Relaxed crystal structures

Ru2Ge3 (P-4c2), relaxed in r2SCAN:
{"group": "P-4c2", "cell": {"a": 5.736, "c": 9.278}, "sites": [["Ru", "2a", 0, 0, 0.25], ["Ru", "2d", 0.5, 0.5, 0], ["Ru", "4i", 0, 0.5, 0.1233], ["Ge", "4e", 0.3265, 0.3265, 0.25], ["Ge", "8j", 0.1517, 0.2823, 0.9143]]}

Os2Ge3 (P-4c2), relaxed in r2SCAN:
{"group": "P-4c2", "cell": {"a": 5.774, "c": 9.301}, "sites": [["Os", "2a", 0, 0, 0.25], ["Os", "2d", 0.5, 0.5, 0], ["Os", "4i", 0, 0.5, 0.1232], ["Ge", "4e", 0.3286, 0.3286, 0.25], ["Ge", "8j", 0.1505, 0.2824, 0.9147]]}

RuGe (P213), relaxed in r2SCANh:
{"group": "P2_13", "cell": {"a": 4.834}, "sites": [["Ru", "4a", 0.3728, 0.3728, 0.3728], ["Ge", "4a", 0.6639, 0.6639, 0.6639]]}

SrGe2 (Pnma), relaxed in r2SCAN:
{"group": "Pnma", "cell": {"a": 8.783, "b": 6.586, "c": 11.247}, "sites": [["Sr", "4c", 0.0139, 0.25, 0.1964], ["Sr", "4c", 0.3489, 0.25, 0.9063], ["Ge", "4c", 0.199, 0.25, 0.4538], ["Ge", "4c", 0.436, 0.25, 0.5892], ["Ge", "8d", 0.1966, 0.0573, 0.6485]]}
